Relaxed structures from a DFT study of interstitial O in GaN (P63mc)

They can include metastable forms and reference structures, such as a clean host or a free molecule. Learned potentials proposed many of the starting structures, and made any amorphous part.

A periodic cell (Ga78N78O, charge -2), relaxed in HSE06:
157
Lattice="11.1438 -2.7574 5.1846 -1.592 -8.2721 10.3692 6.3679 -5.5148 -10.3692" pbc="T T T"
N 7.963 -6.435 -8.412
Ga 6.369 -7.361 -7.803
N 6.365 -7.355 -5.833
N 9.538 -7.361 -5.826
N 12.695 -7.349 -5.819
N 4.774 -4.597 -5.833
Ga 6.369 -9.191 -5.189
Ga 9.55 -9.196 -5.173
Ga 4.779 -6.432 -5.196
Ga 7.95 -6.437 -5.201
Ga 11.119 -6.441 -5.184
N 6.389 -9.167 -3.234
N 9.552 -9.192 -3.22
N 12.732 -9.186 -3.227
N 15.918 -9.195 -3.23
N 4.783 -6.435 -3.236
N 7.962 -6.434 -3.244
N 11.131 -6.437 -3.233
N 3.201 -3.699 -3.235
N 6.367 -3.673 -3.244
Ga 4.78 -10.083 -2.617
Ga 7.954 -10.13 -2.584
Ga 11.145 -10.11 -2.587
Ga 14.333 -10.102 -2.599
Ga 9.546 -7.352 -2.586
Ga 12.715 -7.351 -2.57
Ga 15.911 -7.353 -2.618
Ga 6.374 -7.348 -2.593
Ga 4.781 -4.601 -2.595
Ga 7.952 -4.599 -2.615
N 4.783 -10.123 -0.653
N 7.932 -4.61 -0.679
N 11.145 -4.588 -0.669
N 7.991 -10.079 -0.627
N 11.154 -10.104 -0.63
N 14.324 -10.101 -0.639
N 3.194 -7.366 -0.639
N 6.366 -7.358 -0.638
N 9.56 -7.332 -0.634
N 12.725 -7.343 -0.621
N 4.771 -4.599 -0.639
N 3.186 -1.836 -0.647
N 6.511 -12.791 -0.512
Ga 4.778 -12.007 -0.044
Ga 11.174 -11.949 0.009
Ga 14.335 -11.941 0.003
Ga 3.195 -9.213 -0.011
Ga 6.368 -9.208 -0.006
Ga 9.568 -9.165 0.008
Ga 12.739 -9.179 0.01
Ga 4.776 -6.437 0
Ga 7.955 -6.432 0
Ga 11.143 -6.399 0.031
Ga 14.331 -6.43 -0.005
Ga 3.174 -3.67 -0.004
Ga 6.364 -3.678 -0.002
Ga 9.53 -3.686 -0.035
Ga 1.553 -0.894 -0.037
Ga 8.04 -11.906 0.056
N 9.44 -3.739 1.849
N 3.189 -9.195 1.945
N 9.555 -14.706 1.958
N 4.774 -11.954 1.954
N 7.998 -11.928 2.009
N 11.16 -11.946 1.963
N 14.317 -11.918 1.954
N 6.367 -9.201 1.953
N 9.562 -9.176 1.962
N 12.734 -9.176 1.961
N 7.941 -6.459 1.952
N 1.599 -6.445 1.951
N 4.769 -6.438 1.957
N 11.143 -6.4 1.974
N 3.172 -3.682 1.956
N 6.333 -3.679 1.951
Ga 6.376 -12.865 2.565
Ga 9.573 -12.871 2.607
Ga 12.754 -12.886 2.599
Ga 4.776 -10.127 2.581
Ga 7.971 -10.093 2.604
Ga 11.15 -10.105 2.594
Ga 14.325 -10.096 2.592
Ga 3.183 -7.363 2.598
Ga 6.36 -7.364 2.592
Ga 9.565 -7.325 2.599
Ga 12.724 -7.326 2.596
Ga 1.596 -4.613 2.615
Ga 4.762 -4.596 2.595
Ga 7.933 -4.607 2.569
Ga 11.145 -4.475 2.642
Ga 3.178 -1.836 2.583
Ga 6.386 -1.838 2.593
N 6.364 -12.87 4.537
N 1.62 -10.114 4.523
N 4.78 -10.108 4.54
N 11.139 -10.104 4.548
N 6.363 -7.35 4.547
N 7.962 -4.589 4.533
N 9.551 -12.871 4.559
N 12.716 -12.843 4.554
N 7.952 -10.11 4.554
N 3.181 -7.353 4.552
N 9.536 -7.378 4.554
N 12.75 -7.388 4.551
N 1.597 -4.608 4.565
N 4.774 -4.596 4.552
N 14.19 -15.548 4.67
N 11.147 -4.749 4.671
Ga 9.597 -3.651 5.144
Ga 12.659 -14.669 5.234
Ga 7.951 -11.952 5.171
Ga 4.772 -11.949 5.168
Ga 11.137 -11.936 5.185
Ga 3.19 -9.192 5.191
Ga 6.363 -9.187 5.184
Ga 9.542 -9.198 5.185
Ga 12.75 -9.21 5.183
Ga 11.148 -6.516 5.235
Ga 1.576 -6.449 5.218
Ga 4.771 -6.433 5.191
Ga 7.964 -6.42 5.175
Ga 6.378 -3.671 5.181
N 7.955 -11.95 7.123
N 11.141 -11.944 7.133
N 3.221 -9.19 7.142
N 6.373 -9.187 7.133
N 9.55 -9.192 7.133
N 4.774 -6.433 7.146
N 7.952 -6.429 7.131
N 12.697 -14.694 7.184
N 11.149 -6.473 7.184
N 1.575 -6.448 7.162
Ga 9.549 -12.868 7.764
Ga 12.738 -12.861 7.776
Ga 1.62 -10.122 7.757
Ga 4.791 -10.11 7.783
Ga 7.959 -10.112 7.765
Ga 11.144 -10.107 7.771
Ga -0.096 -7.408 7.828
Ga 3.167 -7.352 7.789
Ga 6.368 -7.352 7.78
Ga 9.541 -7.351 7.775
N 4.785 -10.11 9.736
N 7.96 -10.111 9.7
N 11.146 -10.106 9.705
N 6.386 -7.357 9.733
N 3.229 -7.346 9.744
N 9.549 -7.325 9.706
Ga 11.163 -11.954 10.341
Ga 9.55 -9.17 10.339
Ga 3.181 -9.189 10.369
Ga 6.388 -9.202 10.394
N 11.256 -12.01 12.224
N 9.552 -9.064 12.22
N 6.388 -9.202 12.339
Ga 8.058 -10.166 13.008
O 9.551 -11.023 13.765

A periodic cell (Ga78N78O, charge -1, net moment 1 μB), relaxed in HSE06:
157
Lattice="11.1438 -2.7574 5.1846 -1.592 -8.2721 10.3692 6.3679 -5.5148 -10.3692" pbc="T T T"
N 7.973 -6.439 -8.402
Ga 6.384 -7.374 -7.763
N 4.764 -4.59 -5.861
N 6.372 -7.359 -5.808
N 9.535 -7.364 -5.827
N 12.686 -7.341 -5.827
Ga 6.374 -9.191 -5.185
Ga 4.773 -6.42 -5.212
Ga 7.952 -6.441 -5.183
Ga 11.101 -6.436 -5.183
N 6.352 -3.674 -3.253
N 15.937 -9.264 -3.17
N 6.374 -9.187 -3.231
N 9.55 -9.195 -3.225
N 12.737 -9.186 -3.224
N 4.77 -6.432 -3.242
N 7.95 -6.443 -3.233
N 11.114 -6.44 -3.233
N 3.178 -3.671 -3.236
Ga 15.912 -7.351 -2.708
Ga 4.779 -10.115 -2.616
Ga 7.956 -10.122 -2.588
Ga 11.146 -10.11 -2.591
Ga 14.333 -10.113 -2.579
Ga 6.357 -7.355 -2.599
Ga 9.534 -7.356 -2.585
Ga 4.765 -4.594 -2.605
Ga 7.938 -4.601 -2.63
Ga 12.689 -7.358 -2.542
N 4.767 -10.155 -0.657
N 7.928 -4.619 -0.688
N 11.163 -4.606 -0.673
N 6.461 -12.854 -0.585
N 7.97 -10.107 -0.632
N 11.144 -10.109 -0.634
N 14.314 -10.11 -0.624
N 3.192 -7.38 -0.639
N 6.357 -7.374 -0.642
N 12.713 -7.358 -0.599
N 9.549 -7.347 -0.633
N 4.775 -4.607 -0.646
N 3.197 -1.848 -0.636
Ga 9.541 -3.725 -0.103
Ga 4.772 -12.007 0.008
Ga 8.005 -11.942 0.027
Ga 11.161 -11.947 0.002
Ga 14.335 -11.945 -0.004
Ga 6.355 -9.22 -0.007
Ga 9.553 -9.184 0.004
Ga 12.732 -9.193 0.018
Ga 4.774 -6.445 -0.004
Ga 7.946 -6.445 -0.008
Ga 11.135 -6.421 0.028
Ga 14.329 -6.432 -0.017
Ga 3.187 -3.684 -0.003
Ga 6.364 -3.684 -0.014
Ga 1.597 -0.921 0.003
N 9.515 -3.759 1.799
N 14.328 -11.947 1.95
N 1.605 -6.443 1.945
N 7.951 -6.442 1.946
N 6.362 -3.676 1.942
N 9.564 -14.708 1.953
N 11.16 -11.952 1.957
N 4.846 -11.932 2.019
N 7.994 -11.943 1.98
N 3.184 -9.201 1.961
N 6.369 -9.189 1.951
N 9.555 -9.185 1.958
N 12.734 -9.19 1.967
N 4.776 -6.436 1.952
N 11.139 -6.412 1.974
N 3.19 -3.684 1.955
Ga 6.394 -12.871 2.61
Ga 9.569 -12.871 2.6
Ga 12.749 -12.873 2.595
Ga 4.786 -10.117 2.606
Ga 7.962 -10.105 2.594
Ga 11.144 -10.108 2.592
Ga 14.33 -10.111 2.59
Ga 3.19 -7.361 2.594
Ga 6.368 -7.356 2.587
Ga 9.556 -7.34 2.593
Ga 12.729 -7.341 2.591
Ga 1.604 -4.611 2.6
Ga 4.78 -4.598 2.593
Ga 7.961 -4.594 2.561
Ga 11.106 -4.538 2.643
Ga 3.189 -1.844 2.588
Ga 6.377 -1.844 2.591
N 12.703 -12.833 4.543
N 7.953 -10.105 4.549
N 11.134 -10.092 4.544
N 9.549 -7.351 4.548
N 12.756 -7.381 4.545
N 6.374 -7.339 4.542
N 4.79 -4.588 4.549
N 7.986 -4.56 4.52
N 6.373 -12.875 4.567
N 9.546 -12.866 4.554
N 1.587 -10.085 4.584
N 4.773 -10.093 4.561
N 3.189 -7.346 4.55
N 11.178 -4.678 4.597
N 1.599 -4.605 4.554
Ga 4.757 -11.952 5.151
Ga 14.331 -11.982 5.188
Ga 7.952 -11.944 5.183
Ga 11.123 -11.917 5.181
Ga 3.184 -9.18 5.202
Ga 6.364 -9.179 5.183
Ga 9.541 -9.18 5.179
Ga 12.75 -9.207 5.177
Ga 11.166 -6.473 5.2
Ga 1.59 -6.441 5.202
Ga 4.78 -6.427 5.185
Ga 7.969 -6.403 5.168
Ga 3.188 -3.683 5.19
Ga 6.39 -3.662 5.188
Ga 9.596 -3.645 5.19
Ga 12.554 -14.603 5.29
N 14.138 -15.517 5.4
N 7.954 -11.949 7.136
N 11.134 -11.931 7.127
N 6.36 -9.188 7.136
N 9.547 -9.183 7.132
N 11.166 -6.461 7.149
N 4.771 -6.432 7.139
N 7.947 -6.43 7.122
N 3.178 -9.185 7.152
N 1.578 -6.444 7.153
N 12.627 -14.646 7.259
Ga 9.549 -7.333 7.749
Ga 9.556 -12.872 7.756
Ga 12.718 -12.828 7.826
Ga 1.574 -10.103 7.776
Ga 4.767 -10.114 7.765
Ga 7.955 -10.106 7.756
Ga 11.148 -10.102 7.755
Ga -0.063 -7.348 7.828
Ga 3.173 -7.347 7.787
Ga 6.366 -7.349 7.767
N 4.779 -10.117 9.723
N 7.965 -10.113 9.708
N 11.164 -10.115 9.695
N 3.218 -7.354 9.739
N 6.379 -7.353 9.724
N 9.555 -7.318 9.688
Ga 6.366 -9.191 10.339
Ga 9.588 -9.16 10.271
Ga 11.129 -11.936 10.388
Ga 3.187 -9.193 10.365
N 9.608 -9.12 12.172
N 11.125 -11.937 12.336
N 6.386 -9.202 12.318
Ga 8.029 -10.15 12.648
O 8.915 -10.661 14.133

A periodic cell (Ga78N78O), relaxed in HSE06:
157
Lattice="11.1438 -2.7574 5.1846 -1.592 -8.2721 10.3692 6.3679 -5.5148 -10.3692" pbc="T T T"
N 7.961 -6.468 -8.463
Ga 6.369 -7.352 -7.784
N 4.742 -4.603 -5.898
N 9.552 -7.357 -5.812
N 12.732 -7.358 -5.828
N 6.372 -7.337 -5.825
Ga 6.367 -9.177 -5.186
Ga 4.784 -6.414 -5.187
Ga 7.965 -6.411 -5.188
Ga 11.144 -6.434 -5.186
O 6.909 -3.985 -3.923
N 15.918 -9.209 -3.254
N 6.363 -9.173 -3.232
N 9.564 -9.204 -3.234
N 12.741 -9.195 -3.232
N 7.987 -6.46 -3.22
N 4.774 -6.411 -3.229
N 11.15 -6.437 -3.228
N 3.149 -3.677 -3.237
Ga 15.886 -7.372 -2.668
N 6.248 -3.608 -2.708
Ga 4.779 -10.102 -2.598
Ga 7.958 -10.095 -2.606
Ga 11.151 -10.117 -2.593
Ga 14.329 -10.116 -2.593
Ga 9.569 -7.376 -2.589
Ga 12.736 -7.357 -2.596
Ga 6.372 -7.333 -2.59
Ga 8.07 -4.658 -2.51
Ga 4.667 -4.622 -2.491
N 7.965 -10.097 -0.656
N 6.371 -12.868 -0.643
N 4.778 -10.104 -0.642
N 11.15 -10.113 -0.639
N 14.337 -10.103 -0.637
N 9.559 -7.362 -0.633
N 12.738 -7.354 -0.642
N 3.181 -7.348 -0.642
N 6.367 -7.34 -0.635
N 4.733 -4.609 -0.553
N 8.001 -4.617 -0.569
N 11.158 -4.597 -0.63
N 3.192 -1.843 -0.644
Ga 4.776 -11.945 -0.017
Ga 7.973 -11.934 -0.035
Ga 11.148 -11.95 -0.002
Ga 14.333 -11.94 -0.002
Ga 6.377 -9.182 -0.02
Ga 9.559 -9.196 0.001
Ga 12.739 -9.19 -0.001
Ga 7.97 -6.453 0.029
Ga 4.77 -6.446 0.031
Ga 11.146 -6.437 0
Ga 14.328 -6.433 -0.008
Ga 3.16 -3.67 0.037
Ga 6.372 -3.679 -0.023
Ga 1.591 -0.935 -0.033
N 4.779 -11.949 1.948
N 7.992 -11.933 1.905
N 3.173 -9.179 1.931
N 6.384 -9.183 1.931
N 9.538 -14.699 1.978
N 11.148 -11.948 1.952
N 14.33 -11.942 1.953
N 9.553 -9.194 1.957
N 12.733 -9.19 1.955
N 1.586 -6.43 1.957
N 4.775 -6.446 1.978
N 7.957 -6.443 1.975
N 11.128 -6.436 1.953
N 3.174 -3.676 1.981
N 6.367 -3.678 1.95
N 9.557 -3.671 1.974
Ga 6.425 -12.899 2.468
Ga 4.777 -10.07 2.52
Ga 9.557 -12.86 2.6
Ga 12.738 -12.861 2.592
Ga 7.961 -10.115 2.587
Ga 11.144 -10.112 2.593
Ga 14.327 -10.107 2.589
Ga 6.368 -7.358 2.608
Ga 9.547 -7.359 2.602
Ga 12.71 -7.352 2.594
Ga 3.175 -7.349 2.598
Ga 1.584 -4.594 2.603
Ga 4.778 -4.596 2.59
Ga 7.955 -4.595 2.587
Ga 11.145 -4.6 2.588
Ga 3.178 -1.84 2.608
Ga 6.363 -1.841 2.585
N 6.454 -12.916 4.374
N 12.734 -12.863 4.54
N 1.598 -10.111 4.541
N 4.768 -10.075 4.473
N 7.95 -10.122 4.547
N 11.141 -10.109 4.548
N 3.178 -7.351 4.549
N 4.778 -4.6 4.547
N 7.955 -4.603 4.543
N 11.14 -4.607 4.535
N 14.327 -15.626 4.552
N 9.559 -12.864 4.552
N 6.365 -7.367 4.559
N 9.546 -7.361 4.554
N 12.725 -7.35 4.55
N 1.588 -4.591 4.554
Ga 4.807 -11.965 4.732
Ga 12.725 -14.702 5.163
Ga 7.945 -11.965 5.182
Ga 11.144 -11.946 5.186
Ga 14.32 -11.942 5.166
Ga 3.185 -9.192 5.178
Ga 6.358 -9.211 5.19
Ga 9.543 -9.2 5.189
Ga 12.731 -9.188 5.186
Ga 1.587 -6.429 5.184
Ga 4.775 -6.437 5.183
Ga 7.955 -6.44 5.186
Ga 11.134 -6.439 5.189
Ga 3.188 -3.678 5.182
Ga 6.367 -3.679 5.181
Ga 9.549 -3.689 5.165
N 12.721 -14.699 7.113
N 11.158 -11.945 7.14
N 3.169 -9.164 7.131
N 6.353 -9.204 7.148
N 9.542 -9.196 7.144
N 1.582 -6.42 7.136
N 4.78 -6.437 7.138
N 7.958 -6.438 7.141
N 11.137 -6.436 7.143
N 7.999 -11.959 7.151
Ga 9.582 -12.871 7.783
Ga 12.743 -12.868 7.769
Ga 1.595 -10.111 7.773
Ga 7.953 -10.123 7.786
Ga 11.14 -10.109 7.778
Ga 6.371 -7.355 7.778
Ga 9.549 -7.357 7.779
Ga -0.002 -7.35 7.77
Ga 3.174 -7.333 7.768
Ga 4.747 -10.003 7.881
N 7.958 -10.111 9.742
N 11.142 -10.109 9.732
N 3.189 -7.348 9.719
N 6.376 -7.349 9.734
N 9.555 -7.348 9.733
N 4.768 -10.065 9.818
Ga 7.983 -11.945 10.398
Ga 11.152 -11.948 10.37
Ga 3.165 -9.173 10.402
Ga 6.379 -9.179 10.4
Ga 9.552 -9.187 10.369
N 11.145 -11.947 12.324
N 6.374 -9.186 12.346
N 9.552 -9.185 12.324
Ga 7.964 -10.106 12.969

A periodic cell (Ga78N78O, charge +1, net moment 1 μB), relaxed in HSE06:
157
Lattice="11.1438 -2.7574 5.1846 -1.592 -8.2721 10.3692 6.3679 -5.5148 -10.3692" pbc="T T T"
N 7.952 -6.42 -8.409
Ga 6.351 -7.369 -7.775
N 6.362 -7.353 -5.823
N 12.736 -7.353 -5.828
N 9.546 -7.342 -5.823
N 4.758 -4.595 -5.819
Ga 6.367 -9.191 -5.19
Ga 7.949 -6.454 -5.152
Ga 4.769 -6.433 -5.181
Ga 11.139 -6.445 -5.178
N 6.373 -9.184 -3.237
N 9.564 -9.185 -3.241
N 12.734 -9.191 -3.231
N 15.913 -9.19 -3.228
N 4.773 -6.431 -3.229
N 7.956 -6.444 -3.212
N 11.13 -6.43 -3.234
N 3.178 -3.679 -3.229
N 6.36 -3.68 -3.211
Ga 4.798 -10.112 -2.592
Ga 7.968 -10.081 -2.634
Ga 11.147 -10.111 -2.597
Ga 14.323 -10.113 -2.592
Ga 9.55 -7.354 -2.583
Ga 12.714 -7.355 -2.591
Ga 15.847 -7.354 -2.588
Ga 6.359 -7.349 -2.585
Ga 4.767 -4.597 -2.585
Ga 7.96 -4.599 -2.597
N 6.362 -12.868 -0.661
N 7.959 -10.103 -0.659
N 4.778 -10.111 -0.634
N 11.141 -10.119 -0.638
N 14.325 -10.111 -0.638
N 3.18 -7.353 -0.639
N 6.364 -7.353 -0.634
N 9.551 -7.366 -0.631
N 12.726 -7.359 -0.639
N 4.772 -4.594 -0.634
N 7.968 -4.605 -0.644
N 11.141 -4.602 -0.645
N 3.187 -1.831 -0.639
Ga 8.021 -11.983 -0.381
Ga 11.175 -11.958 -0.024
Ga 4.768 -11.944 -0.001
Ga 14.343 -11.948 -0.003
Ga 3.183 -9.187 0.004
Ga 6.36 -9.187 0.001
Ga 9.554 -9.202 0.003
Ga 12.734 -9.194 0.001
Ga 4.768 -6.43 -0.002
Ga 7.96 -6.439 -0.002
Ga 11.14 -6.437 -0.001
Ga 14.311 -6.436 0.003
Ga 3.182 -3.673 0
Ga 6.377 -3.692 -0.008
Ga 9.554 -3.682 -0.003
Ga 1.598 -0.913 0
O 8.464 -12.241 1.501
N 11.235 -11.957 1.94
N 6.385 -3.71 1.945
N 4.68 -11.935 1.953
N 14.367 -11.944 1.951
N 3.163 -9.181 1.955
N 9.544 -9.198 1.963
N 12.729 -9.196 1.955
N 6.31 -9.12 1.954
N 1.584 -6.427 1.954
N 4.748 -6.406 1.951
N 7.964 -6.441 1.954
N 11.149 -6.434 1.953
N 3.174 -3.657 1.953
N 9.56 -3.683 1.952
N 7.527 -11.699 2.277
Ga 9.844 -13.035 2.634
Ga 12.815 -12.878 2.592
Ga 4.747 -10.094 2.597
Ga 11.147 -10.119 2.6
Ga 14.329 -10.108 2.592
Ga 12.736 -7.357 2.594
Ga 3.171 -7.343 2.592
Ga 6.336 -7.293 2.59
Ga 9.566 -7.337 2.595
Ga 1.592 -4.592 2.593
Ga 4.766 -4.576 2.584
Ga 7.976 -4.608 2.593
Ga 11.149 -4.599 2.594
Ga 6.415 -1.9 2.589
Ga 3.185 -1.827 2.597
Ga 6.122 -12.945 2.704
Ga 7.908 -9.86 2.704
N 14.33 -15.626 4.542
N 9.548 -12.864 4.515
N 12.738 -12.868 4.545
N 1.584 -10.117 4.536
N 4.777 -10.112 4.547
N 11.139 -10.108 4.549
N 3.185 -7.351 4.549
N 12.737 -7.351 4.547
N 6.369 -7.34 4.541
N 9.558 -7.347 4.547
N 1.595 -4.593 4.55
N 4.778 -4.581 4.535
N 7.965 -4.593 4.546
N 11.152 -4.588 4.55
N 6.321 -12.884 4.612
N 7.953 -10.061 4.612
Ga 12.734 -14.708 5.18
Ga 4.737 -11.938 5.221
Ga 7.939 -11.937 5.162
Ga 11.151 -11.938 5.193
Ga 3.175 -9.2 5.164
Ga 6.339 -9.165 5.217
Ga 9.568 -9.172 5.217
Ga 12.737 -9.187 5.185
Ga 1.593 -6.432 5.182
Ga 4.782 -6.417 5.165
Ga 7.964 -6.429 5.185
Ga 11.15 -6.428 5.184
Ga 3.189 -3.671 5.175
Ga 6.372 -3.678 5.186
Ga 9.554 -3.675 5.186
N 12.695 -14.701 7.13
N 7.956 -11.95 7.117
N 11.131 -11.944 7.135
N 3.187 -9.219 7.111
N 4.803 -6.424 7.112
N 7.967 -6.433 7.136
N 11.144 -6.434 7.137
N 6.36 -9.188 7.155
N 9.555 -9.188 7.157
N 1.603 -6.437 7.156
Ga -0.019 -7.37 7.732
Ga 3.238 -7.383 7.689
Ga 9.542 -12.865 7.773
Ga 12.719 -12.867 7.771
Ga 1.592 -10.114 7.771
Ga 4.777 -10.118 7.784
Ga 7.959 -10.114 7.77
Ga 11.144 -10.107 7.784
Ga 9.554 -7.35 7.78
Ga 6.382 -7.349 7.777
N 3.268 -7.401 9.628
N 4.793 -10.126 9.731
N 7.967 -10.12 9.724
N 11.149 -10.113 9.737
N 6.394 -7.359 9.727
N 9.56 -7.354 9.729
Ga 3.205 -9.213 10.346
Ga 11.14 -11.957 10.358
Ga 6.381 -9.199 10.362
Ga 9.551 -9.192 10.357
N 11.145 -11.96 12.313
N 3.233 -9.264 12.309
N 6.385 -9.201 12.321
N 9.552 -9.189 12.313
Ga 7.972 -10.121 12.958

A periodic cell (Ga78N78O, charge +1, net moment 1 μB), relaxed in HSE06:
157
Lattice="11.1438 -2.7574 5.1846 -1.592 -8.2721 10.3692 6.3679 -5.5148 -10.3692" pbc="T T T"
N 7.965 -6.463 -8.445
Ga 6.37 -7.358 -7.785
N 9.571 -7.37 -5.824
N 12.745 -7.363 -5.831
N 6.373 -7.346 -5.825
N 4.772 -4.597 -5.847
Ga 6.368 -9.189 -5.186
Ga 7.983 -6.457 -5.209
Ga 4.784 -6.429 -5.186
Ga 11.159 -6.443 -5.193
O 6.874 -3.97 -3.686
N 6.36 -9.173 -3.233
N 9.571 -9.226 -3.241
N 12.746 -9.199 -3.234
N 15.923 -9.203 -3.243
N 8.011 -6.507 -3.246
N 4.771 -6.42 -3.226
N 11.163 -6.444 -3.235
N 3.091 -3.664 -3.233
N 5.937 -3.428 -2.909
Ga 4.778 -10.107 -2.593
Ga 7.953 -10.092 -2.602
Ga 11.162 -10.124 -2.594
Ga 14.335 -10.115 -2.592
Ga 9.601 -7.415 -2.597
Ga 12.75 -7.365 -2.597
Ga 15.903 -7.371 -2.639
Ga 6.371 -7.343 -2.589
Ga 8.254 -4.764 -2.552
Ga 4.532 -4.674 -2.482
N 7.964 -10.097 -0.651
N 7.958 -4.593 -0.671
N 6.371 -12.866 -0.637
N 4.782 -10.109 -0.636
N 11.151 -10.109 -0.64
N 14.338 -10.104 -0.636
N 3.181 -7.354 -0.64
N 9.554 -7.354 -0.645
N 12.74 -7.355 -0.644
N 6.364 -7.343 -0.64
N 4.731 -4.612 -0.574
N 11.148 -4.597 -0.641
N 3.187 -1.841 -0.639
Ga 4.779 -11.948 -0.004
Ga 7.968 -11.933 -0.021
Ga 11.15 -11.945 -0.001
Ga 14.336 -11.943 -0.002
Ga 6.375 -9.187 -0.011
Ga 9.558 -9.193 0
Ga 12.74 -9.191 -0.001
Ga 4.767 -6.455 0.031
Ga 7.957 -6.446 0.005
Ga 11.144 -6.437 -0.006
Ga 14.322 -6.43 -0.002
Ga 3.147 -3.667 0.035
Ga 6.349 -3.665 -0.024
Ga 1.585 -0.929 -0.022
N 7.989 -11.94 1.925
N 3.191 -9.185 1.946
N 6.382 -9.186 1.942
N 7.949 -6.431 1.949
N 11.105 -6.43 1.944
N 6.366 -3.679 1.931
N 9.541 -3.673 1.949
N 9.546 -14.703 1.969
N 4.789 -11.953 1.969
N 14.33 -11.95 1.951
N 11.153 -11.949 1.95
N 9.552 -9.192 1.952
N 12.731 -9.191 1.955
N 1.591 -6.432 1.954
N 4.775 -6.445 1.971
N 3.178 -3.681 1.972
Ga 6.424 -12.899 2.502
Ga 4.786 -10.082 2.549
Ga 9.568 -12.865 2.591
Ga 12.74 -12.866 2.594
Ga 7.965 -10.112 2.586
Ga 11.141 -10.114 2.591
Ga 14.313 -10.127 2.592
Ga 3.177 -7.35 2.598
Ga 6.368 -7.355 2.6
Ga 9.532 -7.356 2.592
Ga 12.665 -7.355 2.595
Ga 1.585 -4.598 2.598
Ga 4.779 -4.6 2.586
Ga 7.952 -4.594 2.587
Ga 11.129 -4.596 2.585
Ga 3.187 -1.847 2.597
Ga 6.369 -1.842 2.584
N 6.454 -12.917 4.442
N 9.58 -12.875 4.541
N 12.746 -12.87 4.543
N 1.596 -10.112 4.549
N 4.777 -10.104 4.525
N 7.959 -10.12 4.545
N 11.143 -10.112 4.545
N 3.182 -7.354 4.549
N 9.544 -7.36 4.544
N 12.72 -7.353 4.548
N 1.591 -4.595 4.549
N 4.786 -4.606 4.539
N 7.959 -4.603 4.538
N 11.138 -4.603 4.535
N 14.335 -15.629 4.551
N 6.369 -7.367 4.552
Ga 4.84 -11.984 4.802
Ga 12.737 -14.708 5.171
Ga 7.993 -11.959 5.159
Ga 11.162 -11.948 5.18
Ga 14.329 -11.949 5.177
Ga 3.178 -9.188 5.184
Ga 6.372 -9.203 5.186
Ga 9.552 -9.195 5.184
Ga 12.731 -9.191 5.186
Ga 1.587 -6.431 5.181
Ga 4.779 -6.44 5.181
Ga 7.958 -6.438 5.182
Ga 11.129 -6.437 5.187
Ga 3.195 -3.693 5.175
Ga 6.372 -3.683 5.18
Ga 9.55 -3.686 5.172
N 12.738 -14.705 7.127
N 8.053 -11.958 7.123
N 11.185 -11.944 7.134
N 6.362 -9.199 7.146
N 9.547 -9.197 7.138
N 3.128 -9.121 7.137
N 1.566 -6.407 7.134
N 4.782 -6.442 7.137
N 7.967 -6.435 7.136
N 11.14 -6.437 7.139
Ga 9.633 -12.879 7.775
Ga 12.76 -12.871 7.775
Ga 1.565 -10.095 7.78
Ga 7.965 -10.119 7.783
Ga 11.147 -10.108 7.775
Ga 9.554 -7.358 7.777
Ga -0.011 -7.344 7.775
Ga 3.154 -7.294 7.773
Ga 6.384 -7.338 7.778
Ga 4.726 -9.861 7.887
N 7.957 -10.109 9.732
N 11.142 -10.111 9.729
N 9.555 -7.352 9.73
N 3.187 -7.341 9.725
N 6.376 -7.348 9.73
N 4.771 -10.062 9.795
Ga 7.969 -11.939 10.376
Ga 11.145 -11.945 10.371
Ga 3.157 -9.166 10.4
Ga 6.386 -9.173 10.4
Ga 9.555 -9.188 10.369
N 11.125 -11.939 12.323
N 6.374 -9.188 12.34
N 9.546 -9.186 12.322
Ga 7.962 -10.108 12.967
